Relaxed structures from a DFT study of Nb at the Σ3 (111)[1-10] symmetric tilt grain boundary in bcc Mo

They can include metastable forms and reference structures, such as a clean host or a free molecule. Learned potentials proposed many of the starting structures, and made any amorphous part.

A periodic cell (Mo119Nb), relaxed in r2SCAN with the first 20 atoms held:
120
Lattice="8.9117 0 0 4.4559 7.7178 0 0 0 27.8113" pbc="T T T"
Mo 3.343 1.931 0.007
Mo 7.799 1.931 0.007
Mo 5.571 5.79 0.007
Mo 10.027 5.79 0.007
Mo 1.059 0.777 1.217
Mo 5.514 0.777 1.217
Mo 3.287 4.636 1.217
Mo 7.742 4.636 1.217
Mo 5.517 3.34 1.918
Mo 9.973 3.34 1.918
Mo 7.745 7.199 1.918
Mo 12.201 7.199 1.918
Mo 5.622 3.091 25.906
Mo 10.078 3.091 25.906
Mo 7.85 6.95 25.906
Mo 12.306 6.95 25.906
Mo 1.17 0.511 26.603
Mo 5.626 0.511 26.603
Mo 3.398 4.37 26.603
Mo 7.854 4.37 26.603
Mo 3.286 2.062 2.857
Mo 7.742 2.062 2.856
Mo 5.514 5.921 2.857
Mo 9.97 5.921 2.856
Mo 1.062 0.767 3.787
Mo 5.519 0.767 3.787
Mo 3.291 4.627 3.787
Mo 7.746 4.627 3.788
Mo 5.516 3.346 4.677
Mo 9.971 3.346 4.677
Mo 7.744 7.205 4.677
Mo 12.2 7.205 4.678
Mo 3.288 2.056 5.576
Mo 7.744 2.056 5.577
Mo 5.516 5.915 5.577
Mo 9.971 5.914 5.577
Mo 1.062 0.77 6.5
Mo 5.516 0.77 6.5
Mo 3.289 4.627 6.499
Mo 7.745 4.628 6.498
Mo 5.518 3.341 7.402
Mo 9.974 3.341 7.402
Mo 7.746 7.2 7.401
Mo 12.202 7.2 7.4
Mo 3.29 2.056 8.327
Mo 7.746 2.056 8.322
Mo 5.517 5.915 8.322
Mo 9.974 5.915 8.322
Mo 1.06 0.765 9.222
Mo 5.52 0.766 9.221
Mo 3.29 4.628 9.222
Mo 7.745 4.626 9.225
Mo 5.523 3.332 10.114
Mo 9.975 3.332 10.116
Mo 7.749 7.187 10.113
Mo 12.204 7.191 10.115
Mo 3.292 2.05 11.035
Mo 7.748 2.047 11.041
Mo 5.514 5.912 11.04
Mo 9.981 5.91 11.04
Mo 1.066 0.753 11.977
Mo 5.525 0.753 11.977
Mo 3.296 4.615 11.976
Mo 7.752 4.609 11.979
Mo 5.539 3.341 12.691
Mo 9.963 3.339 12.697
Mo 7.749 7.159 12.682
Mo 12.205 7.189 12.693
Nb 3.343 1.927 13.913
Mo 7.799 1.917 13.912
Mo 5.562 5.793 13.915
Mo 10.037 5.792 13.913
Mo 5.642 3.108 15.131
Mo 10.053 3.111 15.138
Mo 7.85 6.94 15.123
Mo 12.306 6.957 15.128
Mo 1.163 0.529 15.846
Mo 5.622 0.528 15.847
Mo 3.392 4.39 15.844
Mo 7.846 4.39 15.843
Mo 3.396 1.809 16.788
Mo 7.851 1.802 16.782
Mo 5.621 5.67 16.782
Mo 10.083 5.671 16.782
Mo 5.624 3.1 17.708
Mo 10.075 3.1 17.71
Mo 7.85 6.955 17.706
Mo 12.306 6.956 17.708
Mo 1.167 0.517 18.601
Mo 5.628 0.517 18.6
Mo 3.397 4.38 18.602
Mo 7.854 4.377 18.598
Mo 3.397 1.806 19.495
Mo 7.853 1.806 19.5
Mo 5.626 5.665 19.5
Mo 10.081 5.665 19.5
Mo 5.625 3.09 20.421
Mo 10.081 3.09 20.421
Mo 7.853 6.949 20.42
Mo 12.309 6.949 20.422
Mo 1.171 0.516 21.322
Mo 5.625 0.516 21.323
Mo 3.398 4.373 21.322
Mo 7.854 4.374 21.323
Mo 3.398 1.797 22.246
Mo 7.854 1.797 22.245
Mo 5.627 5.656 22.244
Mo 10.082 5.656 22.245
Mo 5.627 3.084 23.146
Mo 10.083 3.084 23.146
Mo 7.855 6.942 23.146
Mo 12.311 6.942 23.145
Mo 1.168 0.518 24.036
Mo 5.624 0.518 24.036
Mo 3.396 4.378 24.036
Mo 7.852 4.377 24.035
Mo 3.399 1.794 24.966
Mo 7.855 1.794 24.966
Mo 5.627 5.653 24.966
Mo 10.083 5.653 24.966

A periodic cell (Mo119Nb), relaxed in r2SCAN with the first 20 atoms held:
120
Lattice="8.9117 0 0 4.4559 7.7178 0 0 0 27.8113" pbc="T T T"
Mo 3.343 1.931 0.007
Mo 7.799 1.931 0.007
Mo 5.571 5.79 0.007
Mo 10.027 5.79 0.007
Mo 1.059 0.777 1.217
Mo 5.514 0.777 1.217
Mo 3.287 4.636 1.217
Mo 7.742 4.636 1.217
Mo 5.517 3.34 1.918
Mo 9.973 3.34 1.918
Mo 7.745 7.199 1.918
Mo 12.201 7.199 1.918
Mo 5.622 3.091 25.906
Mo 10.078 3.091 25.906
Mo 7.85 6.95 25.906
Mo 12.306 6.95 25.906
Mo 1.17 0.511 26.603
Mo 5.626 0.511 26.603
Mo 3.398 4.37 26.603
Mo 7.854 4.37 26.603
Mo 3.284 2.065 2.858
Mo 7.74 2.064 2.858
Mo 5.512 5.923 2.858
Mo 9.968 5.923 2.858
Mo 1.06 0.772 3.789
Mo 5.515 0.771 3.789
Mo 3.287 4.631 3.789
Mo 7.744 4.631 3.789
Mo 5.512 3.352 4.68
Mo 9.968 3.352 4.679
Mo 7.74 7.21 4.679
Mo 12.196 7.21 4.679
Mo 3.284 2.063 5.58
Mo 7.738 2.063 5.579
Mo 5.511 5.921 5.58
Mo 9.967 5.922 5.582
Mo 1.055 0.777 6.501
Mo 5.511 0.777 6.502
Mo 3.283 4.636 6.502
Mo 7.74 4.636 6.502
Mo 5.511 3.351 7.408
Mo 9.967 3.35 7.404
Mo 7.738 7.21 7.406
Mo 12.195 7.21 7.406
Mo 3.284 2.067 8.326
Mo 7.736 2.068 8.326
Mo 5.51 5.924 8.326
Mo 9.966 5.926 8.328
Mo 1.053 0.779 9.225
Mo 5.508 0.775 9.23
Mo 3.277 4.641 9.23
Mo 7.741 4.641 9.23
Mo 5.512 3.343 10.126
Mo 9.968 3.347 10.115
Mo 7.743 7.201 10.121
Mo 12.193 7.201 10.119
Mo 3.287 2.068 11.043
Mo 7.73 2.069 11.04
Mo 5.51 5.918 11.042
Mo 9.965 5.927 11.072
Mo 1.059 0.767 11.959
Mo 5.513 0.76 12.003
Mo 3.278 4.631 11.999
Mo 7.75 4.632 11.999
Mo 5.51 3.346 12.693
Mo 9.963 3.316 12.675
Mo 7.708 7.221 12.7
Mo 12.223 7.223 12.689
Mo 3.355 1.947 13.904
Mo 7.78 1.943 13.903
Mo 5.563 5.758 13.899
Mo 10.029 5.777 13.956
Mo 5.625 3.081 15.119
Mo 10.085 3.154 15.106
Mo 7.916 6.904 15.111
Mo 12.248 6.901 15.107
Nb 1.173 0.506 15.679
Mo 5.625 0.526 15.84
Mo 3.404 4.369 15.848
Mo 7.843 4.368 15.843
Mo 3.404 1.796 16.767
Mo 7.853 1.796 16.763
Mo 5.627 5.648 16.768
Mo 10.084 5.65 16.808
Mo 5.626 3.084 17.703
Mo 10.08 3.067 17.686
Mo 7.842 6.951 17.694
Mo 12.321 6.953 17.691
Mo 1.173 0.505 18.61
Mo 5.629 0.508 18.597
Mo 3.403 4.363 18.6
Mo 7.854 4.362 18.598
Mo 3.402 1.796 19.493
Mo 7.855 1.796 19.492
Mo 5.628 5.651 19.492
Mo 10.085 5.651 19.492
Mo 5.627 3.08 20.416
Mo 10.083 3.085 20.416
Mo 7.861 6.935 20.416
Mo 12.306 6.936 20.416
Mo 1.172 0.505 21.307
Mo 5.628 0.505 21.318
Mo 3.399 4.366 21.319
Mo 7.857 4.366 21.318
Mo 3.399 1.789 22.239
Mo 7.857 1.789 22.238
Mo 10.084 5.649 22.244
Mo 5.628 5.651 22.239
Mo 5.628 3.078 23.142
Mo 10.084 3.075 23.138
Mo 7.854 6.938 23.138
Mo 12.314 6.939 23.137
Mo 1.169 0.514 24.037
Mo 5.625 0.515 24.034
Mo 3.398 4.373 24.034
Mo 7.853 4.372 24.034
Mo 3.4 1.792 24.963
Mo 7.856 1.792 24.963
Mo 5.627 5.651 24.963
Mo 10.083 5.651 24.96

A periodic cell (Mo119Nb), relaxed in r2SCAN with the first 20 atoms held:
120
Lattice="8.9117 0 0 4.4559 7.7178 0 0 0 27.8113" pbc="T T T"
Mo 3.343 1.931 0.007
Mo 7.799 1.931 0.007
Mo 5.571 5.79 0.007
Mo 10.027 5.79 0.007
Mo 1.059 0.777 1.217
Mo 5.514 0.777 1.217
Mo 3.287 4.636 1.217
Mo 7.742 4.636 1.217
Mo 5.517 3.34 1.918
Mo 9.973 3.34 1.918
Mo 7.745 7.199 1.918
Mo 12.201 7.199 1.918
Mo 5.622 3.091 25.906
Mo 10.078 3.091 25.906
Mo 7.85 6.95 25.906
Mo 12.306 6.95 25.906
Mo 1.17 0.511 26.603
Mo 5.626 0.511 26.603
Mo 3.398 4.37 26.603
Mo 7.854 4.37 26.603
Mo 3.285 2.064 2.86
Mo 7.74 2.064 2.859
Mo 5.513 5.924 2.86
Mo 9.968 5.924 2.862
Mo 1.06 0.771 3.786
Mo 5.516 0.772 3.788
Mo 3.289 4.63 3.789
Mo 7.744 4.63 3.788
Mo 9.969 3.349 4.684
Mo 5.513 3.352 4.681
Mo 7.738 7.212 4.685
Mo 12.199 7.212 4.685
Mo 3.283 2.062 5.583
Mo 7.742 2.062 5.583
Mo 5.512 5.923 5.583
Mo 9.968 5.921 5.578
Mo 1.056 0.778 6.514
Mo 5.513 0.776 6.503
Mo 3.283 4.637 6.504
Mo 7.742 4.636 6.504
Mo 5.513 3.35 7.406
Mo 9.969 3.356 7.406
Mo 7.745 7.206 7.406
Mo 12.191 7.206 7.405
Mo 3.286 2.067 8.329
Mo 7.738 2.068 8.329
Mo 5.512 5.924 8.329
Mo 9.967 5.928 8.329
Mo 1.055 0.778 9.213
Mo 5.511 0.781 9.223
Mo 3.286 4.637 9.225
Mo 7.736 4.637 9.225
Mo 5.514 3.345 10.118
Mo 9.971 3.33 10.129
Mo 7.726 7.21 10.135
Mo 12.212 7.208 10.133
Mo 9.967 5.924 11.014
Mo 3.288 2.066 11.054
Mo 7.737 2.066 11.053
Mo 5.512 5.92 11.061
Mo 5.516 0.777 11.972
Mo 3.298 4.622 11.983
Mo 7.734 4.623 11.98
Nb 1.057 0.778 12.146
Mo 5.513 3.344 12.701
Mo 9.969 3.416 12.711
Mo 7.807 7.171 12.713
Mo 12.131 7.171 12.713
Mo 3.365 1.931 13.923
Mo 7.77 1.935 13.924
Mo 5.573 5.763 13.926
Mo 10.021 5.798 13.871
Mo 10.08 3.046 15.12
Mo 5.625 3.079 15.127
Mo 7.825 6.952 15.143
Mo 12.341 6.954 15.135
Mo 5.624 0.505 15.823
Mo 3.388 4.377 15.822
Mo 7.859 4.377 15.824
Mo 1.167 0.516 15.863
Mo 3.404 1.796 16.78
Mo 7.85 1.796 16.779
Mo 5.627 5.642 16.783
Mo 10.085 5.65 16.75
Mo 5.624 3.084 17.696
Mo 10.081 3.088 17.702
Mo 7.855 6.942 17.706
Mo 12.306 6.942 17.704
Mo 1.172 0.506 18.598
Mo 5.628 0.5 18.593
Mo 3.396 4.365 18.593
Mo 7.861 4.365 18.593
Mo 3.401 1.795 19.496
Mo 7.854 1.795 19.496
Mo 5.627 5.652 19.496
Mo 10.084 5.653 19.493
Mo 5.627 3.079 20.414
Mo 10.083 3.079 20.416
Mo 7.854 6.939 20.417
Mo 12.312 6.939 20.417
Mo 1.171 0.507 21.321
Mo 5.627 0.506 21.32
Mo 3.399 4.365 21.32
Mo 7.856 4.366 21.32
Mo 3.401 1.791 22.242
Mo 7.855 1.79 22.242
Mo 5.628 5.648 22.242
Mo 10.084 5.649 22.24
Mo 5.628 3.078 23.142
Mo 10.083 3.078 23.144
Mo 7.856 6.937 23.144
Mo 12.312 6.937 23.144
Mo 1.169 0.514 24.034
Mo 5.625 0.513 24.034
Mo 3.397 4.373 24.034
Mo 7.853 4.373 24.034
Mo 3.4 1.792 24.965
Mo 7.855 1.792 24.965
Mo 5.627 5.651 24.965
Mo 10.083 5.651 24.964

A periodic cell (Mo119Nb), relaxed in r2SCAN with the first 20 atoms held:
120
Lattice="8.9117 0 0 4.4559 7.7178 0 0 0 27.8113" pbc="T T T"
Mo 3.343 1.931 0.007
Mo 7.799 1.931 0.007
Mo 5.571 5.79 0.007
Mo 10.027 5.79 0.007
Mo 1.059 0.777 1.217
Mo 5.514 0.777 1.217
Mo 3.287 4.636 1.217
Mo 7.742 4.636 1.217
Mo 5.517 3.34 1.918
Mo 9.973 3.34 1.918
Mo 7.745 7.199 1.918
Mo 12.201 7.199 1.918
Mo 5.622 3.091 25.906
Mo 10.078 3.091 25.906
Mo 7.85 6.95 25.906
Mo 12.306 6.95 25.906
Mo 1.17 0.511 26.603
Mo 5.626 0.511 26.603
Mo 3.398 4.37 26.603
Mo 7.854 4.37 26.603
Mo 3.285 2.065 2.856
Mo 7.74 2.065 2.857
Mo 5.513 5.924 2.857
Mo 9.969 5.923 2.857
Mo 1.062 0.773 3.79
Mo 5.516 0.773 3.79
Mo 3.289 4.629 3.789
Mo 7.745 4.631 3.789
Mo 5.513 3.352 4.68
Mo 9.969 3.352 4.68
Mo 7.741 7.211 4.68
Mo 12.197 7.211 4.678
Mo 3.285 2.063 5.586
Mo 7.741 2.062 5.58
Mo 5.512 5.922 5.58
Mo 9.969 5.922 5.58
Mo 1.056 0.777 6.5
Mo 5.515 0.777 6.5
Mo 3.285 4.638 6.5
Mo 7.741 4.636 6.504
Mo 5.517 3.353 7.406
Mo 9.965 3.354 7.406
Mo 7.741 7.205 7.407
Mo 12.197 7.21 7.403
Mo 3.285 2.067 8.312
Mo 7.741 2.063 8.324
Mo 5.509 5.929 8.324
Mo 9.972 5.93 8.324
Mo 1.054 0.779 9.227
Mo 5.515 0.779 9.227
Mo 3.284 4.641 9.227
Mo 7.74 4.639 9.237
Mo 5.529 3.353 10.119
Mo 9.957 3.353 10.118
Mo 7.743 7.187 10.122
Mo 12.199 7.203 10.119
Nb 3.286 2.064 11.075
Mo 7.741 2.068 11.058
Mo 5.513 5.927 11.057
Mo 9.968 5.927 11.057
Mo 1.045 0.762 12.008
Mo 5.533 0.762 12.007
Mo 3.289 4.649 12.008
Mo 7.745 4.629 12.003
Mo 5.524 3.355 12.705
Mo 9.959 3.355 12.704
Mo 7.742 7.194 12.71
Mo 12.197 7.208 12.689
Mo 3.344 1.923 13.948
Mo 7.797 1.93 13.934
Mo 5.57 5.786 13.928
Mo 10.024 5.786 13.93
Mo 5.628 3.077 15.129
Mo 10.082 3.078 15.128
Mo 7.856 6.938 15.135
Mo 12.31 6.939 15.116
Mo 1.166 0.512 15.838
Mo 5.626 0.512 15.84
Mo 3.397 4.375 15.834
Mo 7.852 4.373 15.839
Mo 3.401 1.792 16.774
Mo 7.857 1.791 16.775
Mo 5.627 5.65 16.773
Mo 10.086 5.649 16.774
Mo 5.625 3.084 17.704
Mo 10.082 3.084 17.703
Mo 7.853 6.943 17.706
Mo 12.309 6.943 17.702
Mo 1.173 0.504 18.595
Mo 5.629 0.504 18.595
Mo 3.401 4.364 18.595
Mo 7.857 4.364 18.595
Mo 3.4 1.794 19.497
Mo 7.857 1.794 19.496
Mo 5.628 5.653 19.496
Mo 10.085 5.653 19.496
Mo 5.628 3.079 20.417
Mo 10.084 3.08 20.417
Mo 7.856 6.939 20.417
Mo 12.311 6.939 20.416
Mo 1.172 0.506 21.321
Mo 5.628 0.506 21.321
Mo 3.4 4.365 21.321
Mo 7.856 4.365 21.321
Mo 3.4 1.79 22.241
Mo 7.856 1.79 22.242
Mo 5.628 5.649 22.241
Mo 10.084 5.649 22.241
Mo 5.628 3.078 23.144
Mo 10.084 3.078 23.144
Mo 7.856 6.937 23.144
Mo 12.312 6.937 23.144
Mo 1.169 0.514 24.033
Mo 5.625 0.514 24.033
Mo 3.397 4.373 24.034
Mo 7.853 4.373 24.034
Mo 3.4 1.792 24.966
Mo 7.855 1.792 24.965
Mo 5.627 5.651 24.965
Mo 10.083 5.651 24.965

A periodic cell (Mo119Nb), relaxed in r2SCAN with the first 20 atoms held:
120
Lattice="8.9117 0 0 4.4559 7.7178 0 0 0 27.8113" pbc="T T T"
Mo 3.343 1.931 0.007
Mo 7.799 1.931 0.007
Mo 5.571 5.79 0.007
Mo 10.027 5.79 0.007
Mo 1.059 0.777 1.217
Mo 5.514 0.777 1.217
Mo 3.287 4.636 1.217
Mo 7.742 4.636 1.217
Mo 5.517 3.34 1.918
Mo 9.973 3.34 1.918
Mo 7.745 7.199 1.918
Mo 12.201 7.199 1.918
Mo 5.622 3.091 25.906
Mo 10.078 3.091 25.906
Mo 7.85 6.95 25.906
Mo 12.306 6.95 25.906
Mo 1.17 0.511 26.603
Mo 5.626 0.511 26.603
Mo 3.398 4.37 26.603
Mo 7.854 4.37 26.603
Mo 3.285 2.064 2.857
Mo 7.74 2.064 2.857
Mo 5.513 5.923 2.857
Mo 9.969 5.923 2.857
Mo 1.061 0.771 3.789
Mo 5.516 0.771 3.789
Mo 3.289 4.63 3.789
Mo 7.745 4.63 3.789
Mo 5.513 3.351 4.679
Mo 9.969 3.351 4.679
Mo 7.741 7.21 4.679
Mo 12.197 7.211 4.678
Mo 3.285 2.062 5.58
Mo 7.741 2.062 5.58
Mo 5.513 5.921 5.58
Mo 9.968 5.921 5.58
Mo 1.057 0.777 6.501
Mo 5.513 0.777 6.5
Mo 3.285 4.636 6.5
Mo 7.741 4.636 6.501
Mo 5.513 3.351 7.405
Mo 9.969 3.351 7.405
Mo 7.741 7.21 7.405
Mo 12.197 7.21 7.406
Mo 3.285 2.067 8.324
Mo 7.74 2.067 8.325
Mo 5.512 5.927 8.325
Mo 9.968 5.927 8.325
Mo 1.055 0.78 9.228
Mo 5.512 0.78 9.228
Mo 3.284 4.639 9.228
Mo 7.739 4.639 9.228
Mo 5.515 3.344 10.118
Mo 9.97 3.344 10.117
Mo 7.742 7.203 10.12
Mo 12.198 7.203 10.121
Mo 3.285 2.067 11.049
Mo 7.739 2.066 11.05
Mo 5.512 5.927 11.048
Mo 9.968 5.927 11.048
Mo 1.058 0.768 11.986
Mo 5.519 0.768 11.989
Mo 3.289 4.63 11.982
Mo 7.745 4.628 11.984
Mo 5.511 3.349 12.69
Mo 9.97 3.349 12.686
Mo 7.74 7.207 12.692
Mo 12.197 7.205 12.703
Mo 3.34 1.933 13.879
Mo 7.798 1.929 13.9
Mo 5.572 5.785 13.895
Mo 10.025 5.786 13.897
Mo 5.639 3.086 15.114
Mo 10.073 3.086 15.111
Mo 7.856 6.926 15.116
Mo 12.312 6.939 15.131
Mo 1.154 0.505 15.815
Mo 5.642 0.505 15.815
Mo 3.398 4.392 15.817
Mo 7.854 4.374 15.82
Nb 3.401 1.795 16.749
Mo 7.858 1.793 16.766
Mo 5.629 5.651 16.765
Mo 10.086 5.651 16.765
Mo 5.641 3.092 17.703
Mo 10.068 3.093 17.701
Mo 7.855 6.926 17.704
Mo 12.31 6.945 17.704
Mo 1.172 0.504 18.596
Mo 5.632 0.505 18.596
Mo 3.402 4.368 18.595
Mo 7.858 4.365 18.586
Mo 3.401 1.795 19.51
Mo 7.857 1.79 19.497
Mo 5.625 5.656 19.498
Mo 10.089 5.655 19.498
Mo 5.632 3.083 20.416
Mo 10.08 3.083 20.415
Mo 7.856 6.934 20.416
Mo 12.312 6.939 20.419
Mo 1.171 0.506 21.322
Mo 5.63 0.506 21.322
Mo 3.401 4.367 21.322
Mo 7.856 4.366 21.318
Mo 3.401 1.79 22.236
Mo 7.857 1.79 22.242
Mo 5.628 5.65 22.241
Mo 10.085 5.65 22.241
Mo 5.628 3.078 23.142
Mo 10.084 3.078 23.142
Mo 7.856 6.937 23.142
Mo 12.312 6.937 23.144
Mo 1.171 0.515 24.033
Mo 5.625 0.515 24.033
Mo 3.397 4.372 24.033
Mo 7.853 4.373 24.034
Mo 3.4 1.792 24.967
Mo 7.856 1.792 24.966
Mo 5.628 5.651 24.965
Mo 10.084 5.651 24.966

A periodic cell (Mo119Nb), relaxed in r2SCAN with the first 20 atoms held:
120
Lattice="8.9117 0 0 4.4559 7.7178 0 0 0 27.8113" pbc="T T T"
Mo 3.343 1.931 0.007
Mo 7.799 1.931 0.007
Mo 5.571 5.79 0.007
Mo 10.027 5.79 0.007
Mo 1.059 0.777 1.217
Mo 5.514 0.777 1.217
Mo 3.287 4.636 1.217
Mo 7.742 4.636 1.217
Mo 5.517 3.34 1.918
Mo 9.973 3.34 1.918
Mo 7.745 7.199 1.918
Mo 12.201 7.199 1.918
Mo 5.622 3.091 25.906
Mo 10.078 3.091 25.906
Mo 7.85 6.95 25.906
Mo 12.306 6.95 25.906
Mo 1.17 0.511 26.603
Mo 5.626 0.511 26.603
Mo 3.398 4.37 26.603
Mo 7.854 4.37 26.603
Mo 3.285 2.065 2.857
Mo 7.741 2.064 2.857
Mo 5.513 5.923 2.857
Mo 9.969 5.923 2.857
Mo 1.061 0.772 3.788
Mo 5.517 0.772 3.788
Mo 3.289 4.631 3.788
Mo 7.745 4.631 3.788
Mo 5.513 3.352 4.678
Mo 9.969 3.352 4.678
Mo 7.742 7.211 4.678
Mo 12.197 7.211 4.679
Mo 3.285 2.063 5.58
Mo 7.741 2.063 5.58
Mo 5.513 5.921 5.58
Mo 9.969 5.922 5.58
Mo 1.057 0.778 6.5
Mo 5.513 0.778 6.5
Mo 3.285 4.637 6.5
Mo 7.741 4.637 6.5
Mo 5.513 3.351 7.405
Mo 9.969 3.351 7.405
Mo 7.741 7.21 7.405
Mo 12.197 7.21 7.405
Mo 3.284 2.067 8.324
Mo 7.742 2.067 8.325
Mo 5.513 5.928 8.324
Mo 9.969 5.927 8.325
Mo 1.056 0.781 9.227
Mo 5.512 0.78 9.227
Mo 3.284 4.64 9.227
Mo 7.74 4.64 9.227
Mo 5.515 3.345 10.112
Mo 9.971 3.344 10.117
Mo 7.743 7.203 10.118
Mo 12.199 7.204 10.118
Mo 3.285 2.068 11.05
Mo 7.741 2.068 11.05
Mo 5.513 5.927 11.049
Mo 9.969 5.927 11.05
Mo 1.062 0.769 11.991
Mo 5.518 0.771 11.992
Mo 3.29 4.628 11.989
Mo 7.745 4.627 11.989
Mo 9.97 3.347 12.684
Mo 5.513 3.351 12.675
Mo 7.742 7.207 12.685
Mo 12.198 7.207 12.685
Mo 3.339 1.926 13.91
Mo 7.8 1.926 13.909
Mo 5.569 5.791 13.909
Mo 10.026 5.785 13.909
Mo 5.625 3.08 15.088
Mo 10.082 3.084 15.107
Mo 7.857 6.937 15.107
Mo 12.306 6.937 15.107
Mo 1.168 0.514 15.824
Mo 5.623 0.513 15.813
Mo 3.394 4.375 15.815
Mo 7.853 4.374 15.814
Mo 3.384 1.784 16.755
Mo 7.87 1.785 16.754
Mo 5.627 5.669 16.755
Mo 10.083 5.651 16.757
Nb 5.626 3.082 17.692
Mo 10.08 3.084 17.69
Mo 7.853 6.943 17.69
Mo 12.308 6.944 17.69
Mo 1.172 0.505 18.592
Mo 5.628 0.486 18.597
Mo 3.384 4.373 18.597
Mo 7.872 4.373 18.597
Mo 3.394 1.79 19.494
Mo 7.862 1.79 19.495
Mo 5.628 5.66 19.493
Mo 10.084 5.653 19.484
Mo 5.627 3.08 20.433
Mo 10.083 3.075 20.418
Mo 7.851 6.941 20.417
Mo 12.315 6.941 20.417
Mo 1.172 0.506 21.322
Mo 5.627 0.502 21.317
Mo 3.396 4.367 21.317
Mo 7.859 4.367 21.317
Mo 3.398 1.789 22.242
Mo 7.858 1.789 22.242
Mo 10.083 5.649 22.238
Mo 5.628 5.651 22.242
Mo 5.628 3.078 23.134
Mo 10.084 3.078 23.141
Mo 7.856 6.937 23.141
Mo 12.312 6.937 23.141
Mo 1.169 0.514 24.034
Mo 5.625 0.514 24.034
Mo 3.397 4.373 24.033
Mo 7.853 4.373 24.033
Mo 3.4 1.793 24.962
Mo 7.855 1.793 24.962
Mo 5.627 5.649 24.962
Mo 10.083 5.651 24.964

A periodic cell (Mo119Nb), relaxed in r2SCAN with the first 20 atoms held:
120
Lattice="8.9117 0 0 4.4559 7.7178 0 0 0 27.8113" pbc="T T T"
Mo 3.343 1.931 0.007
Mo 7.799 1.931 0.007
Mo 5.571 5.79 0.007
Mo 10.027 5.79 0.007
Mo 1.059 0.777 1.217
Mo 5.514 0.777 1.217
Mo 3.287 4.636 1.217
Mo 7.742 4.636 1.217
Mo 5.517 3.34 1.918
Mo 9.973 3.34 1.918
Mo 7.745 7.199 1.918
Mo 12.201 7.199 1.918
Mo 5.622 3.091 25.906
Mo 10.078 3.091 25.906
Mo 7.85 6.95 25.906
Mo 12.306 6.95 25.906
Mo 1.17 0.511 26.603
Mo 5.626 0.511 26.603
Mo 3.398 4.37 26.603
Mo 7.854 4.37 26.603
Mo 3.285 2.064 2.856
Mo 7.74 2.063 2.855
Mo 5.512 5.923 2.855
Mo 9.969 5.922 2.856
Mo 1.06 0.77 3.788
Mo 5.516 0.77 3.789
Mo 3.288 4.629 3.789
Mo 7.744 4.629 3.789
Mo 5.513 3.349 4.676
Mo 9.969 3.349 4.676
Mo 7.741 7.208 4.676
Mo 12.197 7.208 4.676
Mo 3.285 2.06 5.579
Mo 7.739 2.061 5.579
Mo 5.512 5.917 5.579
Mo 9.968 5.918 5.579
Mo 1.057 0.774 6.498
Mo 5.513 0.773 6.499
Mo 3.285 4.632 6.499
Mo 7.741 4.633 6.499
Mo 5.513 3.347 7.409
Mo 9.969 3.346 7.403
Mo 7.74 7.206 7.403
Mo 12.197 7.206 7.403
Mo 3.285 2.063 8.321
Mo 7.739 2.063 8.321
Mo 5.512 5.921 8.321
Mo 9.968 5.922 8.325
Mo 1.055 0.774 9.224
Mo 5.511 0.771 9.227
Mo 3.28 4.636 9.227
Mo 7.742 4.636 9.227
Mo 5.514 3.338 10.12
Mo 9.97 3.332 10.111
Mo 7.736 7.201 10.111
Mo 12.204 7.202 10.11
Mo 3.281 2.059 11.047
Mo 7.742 2.059 11.047
Mo 5.512 5.92 11.05
Mo 9.968 5.918 11.05
Mo 5.515 0.741 11.969
Mo 1.06 0.764 11.974
Mo 3.268 4.634 11.968
Mo 7.762 4.634 11.97
Mo 9.967 3.34 12.697
Mo 7.741 7.202 12.699
Mo 12.196 7.203 12.697
Nb 5.511 3.34 12.757
Mo 3.313 1.913 13.912
Mo 7.821 1.915 13.912
Mo 5.569 5.835 13.921
Mo 10.025 5.789 13.913
Mo 10.083 3.094 15.128
Mo 7.861 6.947 15.128
Mo 12.307 6.948 15.127
Mo 5.633 3.079 15.2
Mo 1.17 0.524 15.832
Mo 5.627 0.513 15.831
Mo 3.399 4.381 15.816
Mo 7.857 4.383 15.823
Mo 3.396 1.797 16.776
Mo 7.867 1.795 16.779
Mo 5.63 5.663 16.774
Mo 10.087 5.658 16.771
Mo 5.627 3.092 17.711
Mo 10.084 3.093 17.702
Mo 7.856 6.948 17.702
Mo 12.311 6.946 17.701
Mo 1.176 0.51 18.597
Mo 5.631 0.509 18.596
Mo 3.402 4.37 18.596
Mo 7.86 4.37 18.596
Mo 3.403 1.799 19.496
Mo 7.858 1.799 19.495
Mo 5.631 5.658 19.496
Mo 10.086 5.658 19.496
Mo 5.63 3.084 20.424
Mo 10.085 3.084 20.417
Mo 7.857 6.943 20.417
Mo 12.313 6.943 20.417
Mo 1.173 0.51 21.32
Mo 5.63 0.509 21.321
Mo 3.401 4.369 21.32
Mo 7.858 4.369 21.32
Mo 3.4 1.793 22.242
Mo 7.858 1.792 22.243
Mo 5.629 5.654 22.242
Mo 10.085 5.652 22.242
Mo 5.629 3.081 23.141
Mo 10.085 3.081 23.143
Mo 7.857 6.939 23.143
Mo 12.313 6.939 23.143
Mo 1.17 0.516 24.035
Mo 5.626 0.516 24.034
Mo 3.398 4.375 24.034
Mo 7.853 4.375 24.034
Mo 3.4 1.793 24.964
Mo 7.856 1.793 24.964
Mo 5.628 5.651 24.965
Mo 10.084 5.652 24.965
